Relaxed structures: amorphous SiO2/HfO2 with an oxide layer of 50% P and 50% Sn

Each slab has the added oxide between SiO2 below and HfO2 above. Learned potentials melted, quenched and relaxed it. DFT then relaxed only its middle, for up to 12 steps.

A slab (Hf24O114P4Si24Sn4), relaxed in r2SCAN:
170
Lattice="10.5 0 0 0 10.5 0 0 0 30" pbc="T T F"
O 2.688 8.373 5.277
O 5.634 8.903 5.316
O 8.114 7.74 5.374
O 8.917 5.226 5.609
O 0.233 7.231 5.598
O 9.83 2.774 5.821
O 2.514 5.866 5.947
O 7.098 3.295 6.025
Si 9.237 6.753 6.037
Si 4.132 8.754 5.979
O 1.936 1.716 6.097
Si 1.753 7.309 6.124
Si 7.04 8.724 6.121
O 4.581 2.198 6.286
Si 8.638 3.799 6.322
O 4.945 4.82 6.267
O 7.721 10.191 6.34
Si 0.407 1.832 6.649
O 3.812 10.216 6.587
O 10.269 0.332 6.693
Si 5.612 3.394 6.691
Si 3.354 1.25 6.798
Si 3.883 5.871 6.842
O 4.424 7.41 6.867
Si 8.854 0.055 7.452
O 6.888 8.104 7.642
O 9.16 6.843 7.66
O 1.863 7.658 7.744
O 8.757 3.938 7.949
O 0.353 2.418 8.187
O 8.46 1.379 8.302
O 5.71 3.415 8.295
O 3.043 1.366 8.366
O 3.432 5.638 8.397
Si 8.254 7.881 8.514
O 9.001 9.326 8.497
Si 9.342 2.672 8.78
Si 2.546 6.866 9.022
Si 3.261 1.623 9.919
Si 5.631 3.293 9.869
O 7.735 7.292 9.898
O 1.388 6.339 10.022
O 3.55 7.752 10.002
O 4.085 2.989 10.257
O 4.239 0.448 10.44
O 6.636 2.116 10.383
O 9.186 2.722 10.391
O 6.101 4.688 10.52
O 1.865 1.56 10.712
O 9.532 5.738 10.899
Si 8.022 1.918 11.211
Si 0.601 5.804 11.344
Si 8.432 6.861 11.29
O 8.439 0.366 11.439
Si 4.064 7.818 11.562
O 8.97 8.305 11.817
O 1.339 4.469 11.869
O 0.46 10.186 11.926
Si 4.425 0.129 12.011
Si 5.967 5.341 11.988
O 4.771 6.417 11.996
O 5.021 9.109 11.952
Si 1.543 0.902 12.173
Si 9.414 9.801 12.163
O 7.34 6.171 12.288
O 2.821 8.077 12.532
O 0.401 6.788 12.62
O 2.964 0.286 12.71
O 5.371 1.255 12.731
O 7.708 2.505 12.701
O 5.661 4.067 13.005
O 0.953 1.995 13.175
Si 6.187 2.541 13.279
Sn 1.636 3.812 13.71
O 9.219 9.887 13.818
Sn 1.763 7.266 13.892
O 2.422 5.586 14.511
O 0.801 8.771 14.833
O 6.218 2.292 14.9
O 2.973 3.018 14.91
O 0.039 4.161 14.897
P 9.811 9.123 15.027
O 9.013 7.865 15.31
O 5.625 0.084 15.974
O 9.692 10.125 16.19
P 6.004 1.588 16.253
P 10.469 4.214 16.422
O 4.266 8.525 16.438
Hf 3.017 3.083 16.839
O 9.603 5.407 16.813
O 9.889 2.857 16.879
Hf 8.145 6.828 16.919
O 7.317 1.596 16.98
O 4.924 2.298 17.022
O 6.801 8.525 16.999
P 5.411 9.268 16.957
O 1.379 4.472 17.066
O 6.884 5.479 17.299
O 1.969 1.661 17.413
Hf 9.182 1.052 17.471
O 5.344 9.84 18.413
O 10.482 0.586 18.859
O 8.467 7.029 18.885
O 3.15 3.552 19.007
O 8.19 10.289 18.962
O 0.624 6.964 19.058
O 8.259 3.569 19.194
O 3.14 6.928 19.163
O 0.587 3.477 19.346
Hf 7.129 5.195 19.314
O 2.644 10.303 19.324
Hf 1.603 1.716 19.434
O 6.034 7.062 19.45
Hf 1.677 5.199 19.494
Sn 6.914 8.84 19.483
Sn 1.838 8.497 19.559
O 5.306 1.648 20.333
O 5.459 4.891 20.396
Hf 4.247 0.014 20.648
Hf 9.638 7.025 20.646
Hf 9.426 0.126 20.678
Hf 4.303 3.296 20.686
Hf 9.533 3.403 20.701
Hf 4.444 6.914 20.683
O 0.199 8.883 20.672
O 0.224 5.314 20.909
O 5.455 8.95 20.902
O 0.247 1.66 21.022
O 2.891 1.739 21.122
O 2.972 5.204 21.113
O 8.196 5.41 21.09
O 8.207 8.691 21.098
O 8.243 1.714 21.195
O 3.006 8.562 21.194
O 4.103 3.483 22.792
O 9.354 3.476 22.794
O 4.109 6.976 22.792
O 9.357 6.978 22.791
O 4.107 10.474 22.794
O 9.357 10.475 22.793
O 1.578 3.477 22.989
O 6.828 3.477 22.988
O 1.584 6.979 22.983
O 6.833 6.978 22.991
O 1.581 10.477 22.989
O 6.831 10.476 22.985
Hf 2.694 1.727 23.278
Hf 7.945 1.727 23.278
Hf 2.696 5.228 23.276
Hf 7.944 5.227 23.277
Hf 2.7 8.728 23.277
Hf 7.949 8.727 23.279
Hf 0.108 3.476 24.378
Hf 5.357 3.477 24.375
Hf 0.114 6.977 24.373
Hf 5.362 6.977 24.377
Hf 0.112 10.475 24.377
Hf 5.365 10.475 24.376
O 4.068 1.733 24.746
O 9.318 5.23 24.748
O 1.257 1.726 24.805
O 6.508 1.725 24.801
O 9.317 1.728 24.75
O 1.258 5.227 24.799
O 4.065 5.23 24.752
O 6.507 5.226 24.802
O 1.264 8.725 24.8
O 4.073 8.726 24.752
O 6.514 8.728 24.803
O 9.323 8.728 24.751

A slab (Hf24O114P4Si24Sn4), relaxed in r2SCAN:
170
Lattice="10.5 0 0 0 10.5 0 0 0 30" pbc="T T F"
O 8.064 9.692 5.199
O 6.904 7.275 5.44
O 8.141 2.042 5.64
O 1.685 6.778 5.71
O 9.667 7.594 5.715
O 1.143 9.414 5.704
O 4.306 6.373 5.837
Si 8.178 8.204 5.904
O 1.596 1.596 6.018
O 2.412 4.269 6.078
Si 8.206 0.493 6.194
Si 0.683 7.931 6.238
O 10.346 3.455 6.393
Si 2.838 5.842 6.364
Si 5.647 7.048 6.492
Si 0.858 0.258 6.586
O 9.749 0.4 6.708
Si 1.409 3.101 6.651
Si 8.802 3.103 6.717
O 8.108 4.556 6.892
O 5.395 8.51 7.222
O 6.993 0.261 7.289
O 7.948 8.412 7.525
O 6.148 6.028 7.641
O 0.767 7.976 7.868
O 2.857 6.079 7.958
Si 6.639 9.309 7.957
O 8.52 2.298 8.113
O 1.36 10.481 8.109
O 1.627 2.932 8.238
Si 7.375 5.182 8.209
Si 0.899 9.18 8.959
O 6.852 3.969 9.143
O 4.06 4.295 9.182
O 8.264 6.099 9.209
Si 3.358 5.771 9.42
Si 7.653 2.612 9.459
O 6.485 9.398 9.559
O 9.936 9.441 9.578
O 6.633 1.435 9.84
Si 2.073 2.666 9.777
O 4.386 6.887 9.999
O 3.582 3.277 10.091
O 1.86 8.736 10.186
O 2.108 5.676 10.436
O 2.423 1.228 10.513
Si 6.812 0.068 10.664
O 0.875 3.252 10.709
O 8.559 2.835 10.771
Si 8.042 6.348 10.802
Si 9.342 9.194 11.054
O 8.529 7.819 11.182
O 6.51 6.156 11.279
O 8.308 10.4 11.3
Si 5.013 6.671 11.498
O 8.878 5.271 11.644
Si 1.632 8.743 11.808
O 5.846 0.019 11.928
Si 2.407 5.785 12.041
Si 2.59 1.023 12.131
Si 8.55 3.756 12.1
O 0.081 9.152 12.095
O 4.02 5.572 12.197
Si 0.835 3.278 12.342
O 4.887 7.942 12.45
O 2.541 9.93 12.438
O 1.957 7.298 12.46
O 1.371 1.836 12.842
O 1.642 4.604 12.807
O 3.883 1.667 12.867
O 9.85 3.334 12.968
O 7.224 3.509 12.972
Sn 5.746 9.327 13.448
O 7.458 5.996 14.235
O 7.357 8.503 14.248
Si 4.245 1.463 14.441
Sn 6.384 4.285 14.552
O 4.683 10.395 14.637
O 5.483 2.44 14.928
O 4.858 5.328 15.104
P 7.505 7.228 15.165
O 3.061 1.797 15.469
O 1.469 4.283 15.644
Sn 9.415 2.224 15.798
O 8.902 7.168 15.781
O 6.382 7.221 16.184
O 6.978 3.93 16.561
O 6.431 0.527 16.656
O 9.694 4.563 16.677
P 0.689 5.081 16.67
O 0.744 6.63 16.658
O 8.335 9.301 16.779
O 0.478 1.728 16.913
Hf 5.001 5.775 17.023
Hf 2.291 2.657 17.121
Hf 5.532 2.396 17.151
O 4.158 3.933 17.273
Sn 9.848 8.051 17.427
P 7.526 10.382 17.478
O 3.421 6.831 17.638
O 8.542 1.022 17.702
O 1.317 4.466 17.965
O 3.885 1.555 18.059
Hf 8.266 4.74 18.217
O 6.524 5.77 18.464
O 9.453 6.494 18.616
O 0.176 9.581 18.62
O 6.911 9.784 18.737
O 6.24 2.635 18.985
Hf 10.106 1.224 19.14
O 1.411 2.312 19.126
O 9.024 3.061 19.144
P 3.16 6.961 19.18
O 2.887 8.415 19.5
O 1.941 6.155 19.643
O 4.399 6.355 19.818
Hf 1.716 4.119 20.009
Hf 4.213 1.791 20.056
O 8.13 5.04 20.308
O 8.349 0.884 20.439
O 3.464 3.539 20.455
Hf 6.332 6.211 20.542
O 3.123 0.365 20.647
Hf 7.383 2.718 20.648
O 8.152 7.777 20.622
Hf 1.595 9.632 20.589
Hf 9.693 6.44 20.667
Hf 7.2 9.556 20.736
O 0.352 0.655 20.919
O 5.868 1.107 21.085
O 0.169 4.65 21.112
O 0.389 8.006 21.128
O 5.751 8.166 21.131
O 5.913 4.357 21.177
O 1.731 2.74 22.757
O 6.987 2.737 22.765
O 1.735 6.236 22.757
O 6.986 6.23 22.762
O 1.731 9.734 22.756
O 6.98 9.74 22.764
O 9.701 9.737 22.949
O 4.456 2.736 22.951
O 9.707 2.74 22.962
O 4.459 6.236 22.959
O 9.707 6.24 22.954
O 4.455 9.739 22.959
Hf 0.317 0.987 23.237
Hf 5.571 0.989 23.248
Hf 0.322 4.491 23.242
Hf 5.573 4.486 23.245
Hf 0.321 7.99 23.239
Hf 5.569 7.988 23.245
Hf 2.983 2.736 24.341
Hf 2.983 6.236 24.345
Hf 8.236 6.237 24.347
Hf 2.98 9.736 24.344
Hf 8.234 9.736 24.346
Hf 8.235 2.737 24.352
O 1.684 0.987 24.71
O 6.937 0.991 24.724
O 1.685 4.492 24.72
O 6.938 4.486 24.723
O 1.688 7.989 24.714
O 6.94 7.986 24.715
O 4.125 0.991 24.769
O 9.379 0.982 24.765
O 4.128 4.482 24.764
O 9.381 4.492 24.77
O 4.129 7.986 24.77
O 9.382 7.989 24.767

A slab (Hf24O114P4Si24Sn4), relaxed in r2SCAN:
170
Lattice="10.5 0 0 0 10.5 0 0 0 30" pbc="T T F"
O 3.106 8.949 5.24
O 0.48 10.253 5.269
O 5.95 8.423 5.391
O 4.925 0.256 5.721
O 8.492 9.428 5.828
Si 4.584 9.181 5.918
O 8.967 1.576 5.97
Si 1.683 9.349 5.963
Si 9.61 0.079 6.148
O 7.892 6.78 6.066
Si 7.364 8.308 6.236
O 0.907 7.991 6.357
O 6.48 2.259 6.484
O 8.209 4.13 6.66
O 10.202 5.732 6.779
Si 5.309 1.259 6.925
Si 8.014 2.541 6.892
Si 8.597 5.654 7.01
O 3.987 2.076 7.293
O 2.145 10.183 7.275
Si 0.682 6.831 7.435
O 4.511 8.769 7.512
O 10.131 0.107 7.705
O 2.105 6.207 7.807
O 7.072 8.589 7.819
O 5.833 0.377 8.188
Si 1.116 0.447 8.268
O 1.533 2.036 8.253
O 8.243 2.182 8.464
Si 3.064 2.583 8.492
Si 5.747 9.278 8.458
O 3.358 4.165 8.559
O 8.265 6.064 8.56
O 0.012 7.313 8.84
Si 2.675 5.5 9.126
Si 9.125 7.025 9.61
O 1.329 10.326 9.693
O 3.522 1.895 9.892
O 3.629 6.42 10.03
O 5.659 8.716 9.98
Si 8.208 1.994 10.075
O 1.447 4.941 10.065
O 8.74 8.514 10.231
O 9.192 0.724 10.347
O 6.764 1.56 10.707
O 8.671 3.374 10.832
O 9.304 6.041 10.852
O 2.238 8.365 11.07
Si 9.244 9.792 11.126
Si 1.619 9.829 11.178
Si 3.118 7.087 11.441
Si 3.212 1.889 11.483
Si 5.697 8.464 11.604
Si 1.573 4.602 11.657
Si 9.127 4.686 11.696
O 0.177 9.611 11.83
O 2.477 0.494 11.899
O 2.379 3.216 11.862
Si 6.007 1.082 12.07
O 4.637 1.909 12.241
O 2.352 5.909 12.246
O 6.819 7.394 12.176
O 4.39 7.703 12.189
O 5.69 9.984 12.155
O 0.106 4.396 12.317
O 8.341 10.003 12.442
O 8.067 5.103 12.853
Si 6.953 6.199 13.307
O 6.939 1.42 13.361
O 5.563 5.217 13.383
Si 8.207 0.483 13.71
O 9.396 1.392 14.261
O 3.357 4.482 14.309
O 1.222 7.584 14.299
P 4.851 4.592 14.614
O 1.597 2.299 14.778
O 7.129 6.78 14.793
O 5.455 3.213 14.938
O 7.857 9.868 14.861
O 5.567 9.098 15.615
P 1.094 7.389 15.732
Sn 0.085 1.611 15.804
Sn 2.044 3.938 15.767
O 5.016 5.528 15.815
P 6.846 9.843 16.004
O 3.744 0.7 16.35
O 1.785 5.992 16.264
O 10.19 7.456 16.408
O 6.631 0.755 16.515
Hf 6.005 7.144 16.452
Sn 5.104 2.162 16.64
O 1.821 8.41 16.725
O 0.285 3.451 16.782
O 10.489 10.486 16.811
O 3.512 3.43 16.99
O 7.467 8.86 17.034
O 4.146 7.709 17.174
O 6.819 3.286 17.383
Sn 3.646 9.614 17.422
Hf 10.388 8.817 17.936
O 9.047 2.148 18.241
Hf 2.771 6.494 18.171
O 6.431 6.904 18.406
P 7.815 3.087 18.482
O 4.393 5.33 18.527
O 4.886 2.048 18.654
O 8.57 4.433 18.746
O 1.81 4.81 18.733
O 1.781 2.34 18.8
O 5.267 9.798 18.789
O 2.08 9.901 18.808
Hf 0.178 3.634 18.996
O 9.008 7.548 19.029
O 8.905 10.005 18.956
O 1.123 7.486 19.066
Hf 3.473 3.547 19.174
Hf 7.233 8.724 19.207
O 7.275 2.371 19.781
O 3.61 7.407 19.928
Hf 5.126 0.785 20.215
Hf 8.809 0.975 20.218
Hf 5.324 6.135 20.218
Hf 1.783 1.029 20.29
Hf 8.576 6.017 20.272
O 10.469 2.107 20.451
Hf 2.053 8.492 20.47
O 10.271 4.914 20.61
O 3.511 2.04 20.66
O 6.932 4.934 20.74
O 6.97 7.517 20.74
O 7.012 10.354 20.702
O 3.868 4.735 20.816
O 0.394 9.921 20.771
O 3.457 10.031 20.831
O 1.804 0.887 22.405
O 5.305 0.886 22.409
O 8.806 0.887 22.409
O 1.806 6.139 22.415
O 5.306 6.134 22.412
O 8.809 6.139 22.412
O 1.809 3.611 22.604
O 5.308 3.608 22.606
O 8.809 3.611 22.609
O 1.809 8.859 22.607
O 5.309 8.858 22.603
O 8.807 8.859 22.605
Hf 0.058 4.726 22.896
Hf 3.559 4.725 22.894
Hf 7.058 4.723 22.894
Hf 0.057 9.974 22.89
Hf 3.559 9.972 22.889
Hf 7.059 9.974 22.892
Hf 1.808 2.136 23.991
Hf 5.307 2.136 23.995
Hf 8.808 2.136 23.995
Hf 1.807 7.388 23.999
Hf 5.307 7.387 23.996
Hf 8.807 7.387 23.996
O 0.057 0.841 24.362
O 3.557 0.84 24.36
O 7.058 0.84 24.366
O 0.06 3.281 24.419
O 3.558 3.282 24.419
O 7.056 3.281 24.421
O 0.057 6.092 24.37
O 3.559 6.091 24.368
O 7.058 6.091 24.365
O 0.057 8.535 24.419
O 3.559 8.533 24.42
O 7.056 8.533 24.42

A slab (Hf24O114P4Si24Sn4), relaxed in r2SCAN:
170
Lattice="10.5 0 0 0 10.5 0 0 0 30" pbc="T T F"
O 5.563 3.87 5.267
O 8.309 4.967 5.281
O 2.836 3.386 5.501
O 0.028 6.51 5.54
O 0.514 9.245 5.656
O 0.252 3.848 5.764
O 1.137 1.319 5.959
Si 7.028 4.199 5.969
Si 9.777 5.136 6.003
Si 4.324 3.213 6.143
O 6.629 0.207 6.161
O 9.182 0.542 6.18
O 7.637 2.713 6.177
Si 1.472 2.885 6.237
O 4.456 1.588 6.272
O 4.326 9.26 6.32
Si 0.607 7.782 6.37
Si 0.201 0.11 6.492
Si 5.103 0.162 6.713
Si 7.81 1.194 6.677
O 2.194 7.564 6.689
O 6.644 5.121 7.264
Si 3.623 8.075 7.259
O 4.559 6.758 7.473
O 4.365 4.037 7.565
O 9.522 5.233 7.59
O 10.154 7.907 7.694
O 1.792 2.909 7.829
Si 5.218 5.362 8.032
O 0.399 10.289 8.113
O 5.194 0.178 8.321
O 7.838 1.337 8.278
O 3.38 8.829 8.685
Si 10.381 8.952 8.926
Si 9.379 4.706 9.106
O 8.021 3.828 9.337
Si 1.515 3.222 9.363
O 10.47 3.59 9.456
Si 4.444 9.768 9.457
O 5.34 5.384 9.599
Si 7.873 2.222 9.653
O 0.84 8.084 9.923
O 9.125 9.363 9.873
O 2.335 4.47 10.006
O 9.636 5.966 10.091
O 1.766 1.858 10.174
O 5.481 8.8 10.219
O 6.45 1.965 10.381
O 3.667 0.075 10.602
O 8.947 1.825 10.809
Si 0.143 6.965 10.901
Si 2.967 1.406 11.146
O 4.069 2.601 11.078
Si 5.393 5.494 11.188
Si 5.592 2.647 11.547
Si 2.411 5.027 11.542
Si 8.975 9.189 11.505
O 6.366 6.715 11.564
Si 6.069 8.316 11.633
O 1.297 6.197 11.711
O 6.055 4.165 11.82
O 3.89 5.681 11.775
O 9.709 7.809 11.918
O 7.413 9.162 11.866
O 9.641 10.398 12.344
Si 9.34 1.488 12.351
O 2.414 1.279 12.639
O 2.083 3.903 12.625
O 5.045 8.45 12.885
O 5.665 1.845 12.965
O 0.052 2.33 12.952
O 8.069 1.828 13.342
Si 1.627 2.521 13.381
P 6.726 1.792 14.115
O 7.397 7.498 14.187
O 2.452 8.581 14.255
Sn 5.42 7.427 14.5
O 9.841 7.027 14.601
O 6.466 0.539 14.909
O 1.969 2.597 14.908
O 6.571 3.021 15.013
P 8.42 6.849 15.141
O 8.16 5.332 15.273
O 3.139 0.278 15.376
O 2.534 5.979 15.415
Hf 1.202 7.341 15.393
P 3.138 9.302 15.435
O 5.302 5.798 15.556
O 4.574 8.747 15.691
O 8.551 1.329 16.286
Sn 6.783 4.5 16.529
O 8.255 7.529 16.501
O 2.226 8.766 16.585
O 0.541 0.946 16.741
Hf 2.544 1.799 16.711
Hf 6.43 1.155 16.996
O 4.54 1.818 17.016
Sn 3.452 5.325 17.033
P 9.722 1.528 17.24
O 2.204 3.785 17.23
O 0.585 7.128 17.261
O 9.989 3.039 17.587
O 5.165 4.648 17.737
O 6.962 2.917 17.828
O 7.929 5.148 18.108
Hf 9.285 6.626 18.068
O 3.172 6.62 18.521
O 6.522 0.116 18.581
O 9.199 1.02 18.616
Sn 1.846 8.319 18.719
O 2.22 1.643 18.866
O 10.473 5.104 18.945
O 0.286 9.464 18.949
O 3.373 9.494 19.009
Hf 1.41 3.469 19.185
Hf 8.775 3.473 19.379
O 3.343 4.112 19.466
Hf 5.399 3.544 19.555
O 9.191 7.354 19.794
O 4.783 1.839 20.193
O 10.437 2.489 20.213
Hf 10.299 0.353 20.309
O 7.204 2.603 20.279
Hf 3.374 0.363 20.377
O 1.652 7.218 20.449
Hf 6.689 0.596 20.53
Hf 3.241 5.79 20.576
Hf 10.373 6.119 20.77
O 1.544 4.71 21.037
O 8.866 4.706 20.978
O 5.103 4.926 20.972
O 8.511 10.251 20.995
O 5.105 9.976 21.09
O 1.589 10.278 21.102
O 3.325 0.758 22.72
O 6.83 0.755 22.719
O 10.329 0.759 22.72
O 3.334 6.008 22.733
O 6.833 6.007 22.733
O 10.336 6.012 22.739
O 3.329 3.481 22.924
O 6.832 3.48 22.921
O 10.332 3.485 22.928
O 3.334 8.728 22.916
O 6.832 8.726 22.917
O 10.333 8.731 22.925
Hf 1.582 4.599 23.22
Hf 5.082 4.596 23.213
Hf 8.582 4.599 23.218
Hf 1.584 9.847 23.201
Hf 5.083 9.845 23.199
Hf 8.581 9.844 23.203
Hf 3.329 2.006 24.307
Hf 6.83 2.006 24.306
Hf 10.329 2.006 24.309
Hf 3.335 7.262 24.314
Hf 6.833 7.26 24.316
Hf 10.335 7.263 24.321
O 1.577 0.712 24.676
O 5.08 0.713 24.671
O 8.579 0.712 24.676
O 1.58 3.153 24.742
O 5.08 3.154 24.737
O 8.579 3.154 24.74
O 1.59 5.966 24.696
O 5.085 5.965 24.688
O 8.583 5.965 24.693
O 1.587 8.409 24.735
O 5.083 8.41 24.735
O 8.581 8.408 24.737

A slab (Hf24O114P4Si24Sn4), relaxed in r2SCAN:
170
Lattice="10.5 0 0 0 10.5 0 0 0 30" pbc="T T F"
O 8.124 0.929 5.271
O 7.974 6.078 5.415
O 0.269 1.223 5.543
O 9.106 3.44 5.471
O 7.489 8.835 5.488
O 5.513 0.102 5.584
Si 9.298 1.867 5.909
Si 7.098 10.354 5.933
O 2.879 0.58 6.083
O 4.642 2.486 6.176
Si 8.251 4.642 6.193
O 5.643 7.14 6.208
Si 7.268 7.373 6.168
O 1.047 9.253 6.348
O 6.774 4.021 6.393
O 4.247 4.987 6.43
Si 1.318 0.357 6.463
Si 4.408 0.924 6.467
O 2.831 7.26 6.527
Si 5.257 3.793 6.862
Si 4.265 6.544 6.85
Si 1.547 7.996 7.254
O 7.22 0.104 7.544
O 9.171 1.807 7.529
O 0.276 7.023 7.536
O 9.016 5.047 7.583
O 8.074 7.434 7.602
O 1.049 0.831 8
O 4.71 0.629 8.057
Si 9.333 6.546 8.156
O 5.75 8.758 8.361
O 5.366 3.629 8.475
O 4.401 6.579 8.472
Si 6.03 10.327 8.598
Si 10.263 1.562 8.681
O 2.059 8.61 8.661
O 2.837 3.448 9.034
O 0.184 3.062 9.121
Si 5.149 7.675 9.37
Si 4.317 3.558 9.684
O 9.384 6.617 9.775
O 9.769 0.655 9.938
Si 1.494 3.462 9.949
O 6.424 0.084 10.138
Si 2.555 8.704 10.186
O 6.303 7.047 10.281
O 4.147 8.497 10.329
O 4.576 2.277 10.639
O 1.376 4.914 10.604
O 4.369 4.86 10.663
O 2.234 10.175 10.747
O 1.954 7.469 11
O 1.606 2.314 11.07
O 9.784 8.774 11.198
Si 9.442 7.178 11.309
Si 9.673 10.386 11.372
Si 1.578 6.077 11.693
Si 6.653 10.394 11.746
Si 1.882 0.89 11.754
Si 6.5 7.275 11.875
O 8.23 0.189 12.041
O 8.062 6.935 12.129
Si 4.544 2.029 12.248
O 0.065 6.402 12.21
O 6.284 8.867 12.219
O 0.414 0.393 12.35
Si 4.362 5.058 12.277
O 5.783 1.016 12.544
O 5.478 6.211 12.6
O 3.183 1.218 12.676
O 2.814 5.573 12.698
O 4.623 3.55 12.9
O 1.911 7.724 14.148
O 0.854 4.732 14.848
Sn 0.708 9.111 14.893
O 1.894 0.229 14.984
O 4.202 6.333 15.045
Sn 2.198 6.081 15.247
O 6.644 5.662 15.678
O 4.619 4.163 16.039
P 5.136 5.617 16.064
O 3.424 1.807 16.195
P 2.062 1.119 16.266
O 0.934 2.141 16.279
O 6.562 2.002 16.454
O 0.811 7.905 16.641
Sn 0.341 4.029 16.689
O 8.918 3.658 16.795
O 9.562 6.165 16.885
O 1.986 5.333 17.123
O 8.488 0.451 17.344
Sn 7.788 5.154 17.331
O 1.988 0.163 17.437
P 7.055 0.921 17.403
Hf 4.814 2.705 17.41
O 5.011 6.252 17.419
O 5.929 10.379 17.445
P 10.208 7.372 17.615
O 9.137 8.355 17.952
O 6.356 3.993 18.163
O 0.573 3.893 18.745
O 6.911 1.522 18.909
O 3.791 3.982 18.862
O 0.457 6.764 18.855
O 4.047 1.473 19
O 7.242 6.314 18.986
O 3.748 9.359 19.236
O 0.236 1.227 19.276
Hf 2.073 5.222 19.278
O 0.461 9.274 19.262
Hf 9.193 10.239 19.283
Hf 5.379 5.393 19.365
O 3.661 6.516 19.39
O 7.296 9.4 19.411
Hf 5.496 10.33 19.543
Hf 2.034 10.467 19.496
Hf 0.236 2.747 20.501
O 8.93 3.625 20.578
Hf 7.364 7.741 20.62
Hf 7.282 2.571 20.708
Hf 3.804 2.656 20.659
O 5.589 3.753 20.728
Hf 0.334 7.82 20.735
O 2.062 3.777 20.772
Hf 3.75 7.945 20.753
O 8.816 1.073 20.996
O 5.531 8.888 20.991
O 9.094 8.916 20.959
O 2.198 1.249 21.067
O 5.531 1.18 21.133
O 1.838 6.387 21.081
O 5.626 6.434 21.109
O 9.079 6.527 21.131
O 2.038 9.003 21.076
O 0.282 2.322 22.774
O 3.782 2.329 22.77
O 7.282 2.329 22.773
O 0.286 7.572 22.778
O 3.783 7.581 22.775
O 7.282 7.582 22.778
O 0.285 5.046 22.968
O 3.784 5.054 22.971
O 7.287 5.056 22.966
O 0.283 10.296 22.959
O 3.784 10.303 22.973
O 7.282 10.303 22.971
Hf 2.032 0.916 23.252
Hf 5.533 0.92 23.258
Hf 9.034 0.919 23.253
Hf 2.033 6.168 23.26
Hf 5.535 6.172 23.256
Hf 9.037 6.17 23.259
Hf 0.283 3.579 24.359
Hf 3.782 3.581 24.356
Hf 7.284 3.586 24.355
Hf 0.283 8.834 24.357
Hf 3.783 8.832 24.362
Hf 7.283 8.835 24.362
O 2.032 2.287 24.724
O 5.53 2.292 24.727
O 9.032 2.289 24.726
O 2.036 7.539 24.732
O 5.531 7.541 24.73
O 9.034 7.541 24.731
O 2.031 4.728 24.788
O 5.536 4.732 24.78
O 9.034 4.731 24.785
O 2.028 9.981 24.783
O 5.534 9.983 24.79
O 9.037 9.983 24.782
